Relaxed structures: Immm CsO(013) on Fm-3m LiCl(100)

3 cells of CsO(013) on 10 of LiCl(100), with [13-1] along [010]; the film is strained by +1.1% and −3.2% in the plane and +1.4% along its normal. The learned potential PET-MAD placed the film on the substrate, for up to three pairs of terminations. DFT then relaxed up to 6 Å on each side of the interface, with the rest of the substrate held and the rest of the film rigid, and the same atoms of each slab alone.

The interface (80 Cl, 48 Cs, 80 Li and 48 O atoms), relaxed in r2SCAN+rVV10:
256
Lattice="-7.1879 7.1879 0 -10.7818 -7.1879 0 0 0 53.76" pbc="T T F"
Cl -10.779 -3.596 6.641
Cl -7.185 -3.596 6.641
Cl -14.373 -0.003 6.641
Cl -10.779 -0.003 6.641
Cl -7.185 -0.003 6.641
Cl -3.591 -0.003 6.641
Cl -10.779 3.591 6.641
Cl -7.185 3.591 6.641
Cl -3.591 3.591 6.641
Cl -7.185 7.185 6.641
Li -12.576 -5.388 6.817
Li -8.982 -5.388 6.817
Li -16.17 -1.794 6.817
Li -12.576 -1.794 6.817
Li -8.982 -1.794 6.817
Li -5.388 -1.794 6.817
Li -12.576 1.8 6.817
Li -8.982 1.8 6.817
Li -5.388 1.8 6.817
Li -8.982 5.394 6.817
Li -10.773 -7.182 9.181
Cl -8.985 -5.393 9.247
Li -14.367 -3.588 9.181
Li -10.773 -3.588 9.181
Li -7.179 -3.588 9.181
Cl -12.579 -1.799 9.247
Cl -8.985 -1.799 9.247
Cl -5.391 -1.799 9.247
Li -14.367 0.006 9.181
Li -10.773 0.006 9.181
Li -7.179 0.006 9.181
Li -3.585 0.006 9.181
Cl -12.579 1.795 9.247
Cl -8.985 1.795 9.247
Cl -5.391 1.795 9.247
Cl -1.797 1.795 9.247
Li -10.773 3.6 9.181
Li -7.179 3.6 9.181
Cl -8.985 5.388 9.247
Cl -5.391 5.388 9.247
Li -8.985 -5.391 11.766
Cl -10.782 -3.594 11.766
Cl -7.188 -3.594 11.766
Li -12.579 -1.797 11.766
Li -8.985 -1.797 11.766
Li -5.391 -1.797 11.766
Cl -14.376 0 11.766
Cl -10.782 0 11.766
Cl -7.188 0 11.766
Cl -3.594 0 11.766
Cl 0 0 11.766
Li -12.579 1.797 11.766
Li -8.985 1.797 11.766
Li -5.391 1.797 11.766
Li -1.797 1.797 11.766
Cl -10.782 3.594 11.766
Cl -7.188 3.594 11.766
Cl -3.594 3.594 11.766
Li -8.985 5.391 11.766
Li -5.391 5.391 11.766
Cl -8.985 -5.391 14.307
Li -10.782 -3.594 14.307
Li -7.188 -3.594 14.307
Cl -12.579 -1.797 14.307
Cl -8.985 -1.797 14.307
Cl -5.391 -1.797 14.307
Li -14.376 0 14.307
Li -10.782 0 14.307
Li -7.188 0 14.307
Li -3.594 0 14.307
Li 0 0 14.307
Cl -12.579 1.797 14.307
Cl -8.985 1.797 14.307
Cl -5.391 1.797 14.307
Cl -1.797 1.797 14.307
Li -10.782 3.594 14.307
Li -7.188 3.594 14.307
Li -3.594 3.594 14.307
Cl -8.985 5.391 14.307
Cl -5.391 5.391 14.307
Li -8.985 -5.391 16.849
Cl -10.782 -3.594 16.849
Cl -7.188 -3.594 16.849
Li -12.579 -1.797 16.849
Li -8.985 -1.797 16.849
Li -5.391 -1.797 16.849
Cl -14.376 0 16.849
Cl -10.782 0 16.849
Cl -7.188 0 16.849
Cl -3.594 0 16.849
Cl 0 0 16.849
Li -12.579 1.797 16.849
Li -8.985 1.797 16.849
Li -5.391 1.797 16.849
Li -1.797 1.797 16.849
Cl -10.782 3.594 16.849
Cl -7.188 3.594 16.849
Cl -3.594 3.594 16.849
Li -8.985 5.391 16.849
Li -5.391 5.391 16.849
Cl -8.985 -5.391 19.39
Li -10.782 -3.594 19.39
Li -7.188 -3.594 19.39
Cl -12.579 -1.797 19.39
Cl -8.985 -1.797 19.39
Cl -5.391 -1.797 19.39
Li -14.376 0 19.39
Li -10.782 0 19.39
Li -7.188 0 19.39
Li -3.594 0 19.39
Li 0 0 19.39
Cl -12.579 1.797 19.39
Cl -8.985 1.797 19.39
Cl -5.391 1.797 19.39
Cl -1.797 1.797 19.39
Li -10.782 3.594 19.39
Li -7.188 3.594 19.39
Li -3.594 3.594 19.39
Cl -8.985 5.391 19.39
Cl -5.391 5.391 19.39
Cl -14.374 -3.589 21.947
Cl -10.783 -3.583 21.948
Cl -7.187 -3.584 21.922
Cl -14.368 -0.007 21.92
Cl -10.78 -0.002 21.947
Cl -7.193 0.006 21.943
Cl -3.592 0.01 21.939
Cl 0.001 0 21.898
Cl -10.78 3.589 21.901
Cl -7.184 3.591 21.931
Li -12.582 -5.381 21.987
Li -8.982 -5.378 21.963
Li -12.57 -1.803 21.997
Li -8.989 -1.793 22.002
Li -5.385 -1.777 21.972
Li -12.583 1.794 21.972
Li -8.979 1.792 21.979
Li -5.387 1.794 21.999
Li -8.989 5.396 21.966
Li -5.39 5.382 21.975
Li -10.777 -7.168 24.279
Li -7.179 -3.539 24.35
Li -14.373 -0.023 24.335
Li -10.777 3.583 24.287
Li -14.367 -3.597 24.399
Li -10.771 -3.598 24.434
Li -10.773 -0.004 24.398
Li -7.18 -0.001 24.404
Li -3.584 0.021 24.431
Li -7.184 3.587 24.372
Cl -12.563 -5.396 24.54
Cl -8.98 -5.401 24.476
Cl -16.182 -1.781 24.544
Cl -5.375 -1.793 24.499
Cl -12.578 1.81 24.526
Cl -8.978 5.387 24.499
Cl -12.581 -1.79 24.586
Cl -8.972 -1.787 24.591
Cl -8.995 1.813 24.553
Cl -5.391 1.808 24.566
Cs -7.4 6.98 27.647
Cs -14.548 2.108 27.74
Cs -10.926 4.415 27.721
O -9.962 -5.071 28.939
O -6.331 -2.721 28.942
O -2.776 -0.316 28.875
O -9.166 5.741 29.433
O -16.396 0.949 29.479
O -12.762 3.324 29.528
Cs -11.54 -2.631 29.599
Cs -7.933 -0.271 29.595
Cs -4.349 2.152 29.601
Cs -8.105 -3.982 31.001
Cs -4.487 -1.571 30.974
Cs -0.926 0.805 30.974
O -13.967 -2.855 31.238
O -10.366 -0.46 31.235
O -6.779 1.933 31.232
O -13.165 -4.071 31.529
O -9.569 -1.677 31.53
O -5.975 0.719 31.526
Cs -15.434 -0.504 31.945
Cs -8.24 4.288 31.943
Cs -11.834 1.891 31.955
Cs -12.075 -1.78 33.175
Cs -8.48 0.615 33.172
Cs -4.888 3.009 33.175
O -14.35 1.794 33.562
O -10.75 4.193 33.56
O -7.161 6.585 33.557
O -13.57 0.619 34.049
O -9.976 3.015 34.049
O -6.382 5.41 34.049
Cs -12.291 -5.382 34.396
Cs -8.697 -2.986 34.396
Cs -5.103 -0.591 34.396
Cs -16.109 0.554 35.536
Cs -12.515 2.95 35.536
Cs -8.921 5.346 35.536
O -11.226 -3.052 35.882
O -7.632 -0.656 35.882
O -4.038 1.74 35.882
O -10.452 -4.231 36.405
O -6.859 -1.835 36.405
O -3.265 0.561 36.405
Cs -12.767 -0.648 36.752
Cs -9.173 1.748 36.752
Cs -5.579 4.144 36.752
Cs -12.991 -4.295 37.892
Cs -9.397 -1.899 37.892
Cs -5.803 0.496 37.892
O -15.296 -0.714 38.238
O -11.702 1.682 38.238
O -8.108 4.078 38.238
O -14.523 -1.893 38.761
O -10.929 0.503 38.761
O -7.335 2.899 38.761
Cs -9.649 -5.498 39.107
Cs -6.055 -3.102 39.107
Cs -2.461 -0.706 39.107
Cs -13.467 0.439 40.248
Cs -9.873 2.835 40.248
Cs -6.279 5.23 40.248
O -12.178 -5.564 40.594
O -8.584 -3.168 40.594
O -4.99 -0.772 40.594
O -7.811 -4.347 41.117
O -4.217 -1.951 41.117
O -0.623 0.445 41.117
Cs -13.689 -3.177 41.455
Cs -10.095 -0.781 41.455
Cs -6.502 1.615 41.455
Cs -10.321 -4.455 42.686
Cs -6.727 -2.059 42.686
Cs -3.133 0.337 42.686
O -12.612 -0.883 43.004
O -9.018 1.513 43.004
O -5.424 3.909 43.004
O -11.813 -2.088 43.393
O -8.22 0.308 43.393
O -4.626 2.704 43.393
Cs -14.092 1.433 43.736
Cs -10.499 3.829 43.736
Cs -6.905 6.225 43.736
Cs -14.225 -2.349 45.014
Cs -10.631 0.047 45.014
Cs -7.037 2.443 45.014
O -9.413 -5.884 45.23
O -5.819 -3.488 45.23
O -2.225 -1.093 45.23
O -15.817 0.127 45.764
O -12.223 2.522 45.764
O -8.629 4.918 45.764
Cs -7.595 -4.721 47.093
Cs -4.001 -2.325 47.093
Cs -0.407 0.071 47.093

The strained slab of Immm CsO(013) alone (48 Cs and 48 O atoms), relaxed in r2SCAN+rVV10:
96
Lattice="-7.1879 7.1879 0 -10.7818 -7.1879 0 0 0 33.6" pbc="T T F"
Cs -0.258 -0.172 7.071
Cs -14.632 2.222 7.072
Cs -11.037 4.616 7.072
O -9.957 -5.088 8.399
O -6.363 -2.693 8.399
O -2.769 -0.296 8.399
O -16.358 0.916 8.862
O -12.764 3.31 8.863
O -9.17 5.707 8.862
Cs -11.508 -2.664 9.149
Cs -7.914 -0.268 9.149
Cs -4.32 2.128 9.149
Cs -8.063 -4.037 10.443
Cs -4.469 -1.641 10.443
Cs -0.875 0.754 10.443
O -13.929 -2.901 10.772
O -10.335 -0.505 10.771
O -6.741 1.891 10.771
O -13.127 -4.117 11.064
O -9.533 -1.721 11.064
O -5.939 0.675 11.064
Cs -15.399 -0.543 11.42
Cs -11.805 1.853 11.42
Cs -8.211 4.249 11.42
Cs -12.048 -1.816 12.701
Cs -8.454 0.58 12.701
Cs -4.86 2.976 12.701
O -14.314 1.757 13.03
O -10.72 4.153 13.03
O -7.126 6.549 13.03
O -13.537 0.584 13.53
O -9.944 2.98 13.53
O -6.35 5.376 13.53
Cs -12.258 -5.417 13.876
Cs -8.664 -3.021 13.876
Cs -5.07 -0.625 13.876
Cs -16.076 0.52 15.017
Cs -12.482 2.916 15.017
Cs -8.888 5.312 15.017
O -11.193 -3.087 15.363
O -7.599 -0.691 15.363
O -4.005 1.705 15.363
O -10.42 -4.266 15.886
O -6.826 -1.87 15.886
O -3.232 0.526 15.886
Cs -12.734 -0.683 16.232
Cs -9.14 1.713 16.232
Cs -5.546 4.109 16.232
Cs -12.958 -4.33 17.373
Cs -9.364 -1.934 17.373
Cs -5.77 0.462 17.373
O -15.263 -0.749 17.719
O -11.669 1.647 17.719
O -8.075 4.043 17.719
O -14.49 -1.928 18.242
O -10.896 0.468 18.242
O -7.302 2.864 18.242
Cs -9.616 -5.533 18.588
Cs -6.022 -3.137 18.588
Cs -2.428 -0.741 18.588
Cs -13.434 0.404 19.729
Cs -9.841 2.8 19.729
Cs -6.247 5.196 19.729
O -12.146 -5.599 20.075
O -8.552 -3.203 20.075
O -4.958 -0.807 20.075
O -7.778 -4.382 20.598
O -4.184 -1.986 20.598
O -0.59 0.41 20.598
Cs -13.657 -3.212 20.936
Cs -10.063 -0.816 20.936
Cs -6.469 1.58 20.936
Cs -10.288 -4.489 22.167
Cs -6.694 -2.094 22.167
Cs -3.1 0.302 22.167
O -12.579 -0.918 22.485
O -8.985 1.478 22.485
O -5.392 3.874 22.485
O -11.781 -2.123 22.874
O -8.187 0.273 22.874
O -4.593 2.669 22.874
Cs -14.06 1.398 23.217
Cs -10.466 3.794 23.217
Cs -6.872 6.19 23.217
Cs -14.192 -2.384 24.494
Cs -10.598 0.012 24.494
Cs -7.005 2.408 24.494
O -9.38 -5.919 24.711
O -5.787 -3.523 24.711
O -2.193 -1.127 24.711
O -15.785 0.092 25.244
O -12.191 2.488 25.244
O -8.597 4.884 25.244
Cs -7.562 -4.756 26.573
Cs -3.968 -2.36 26.573
Cs -0.374 0.036 26.573
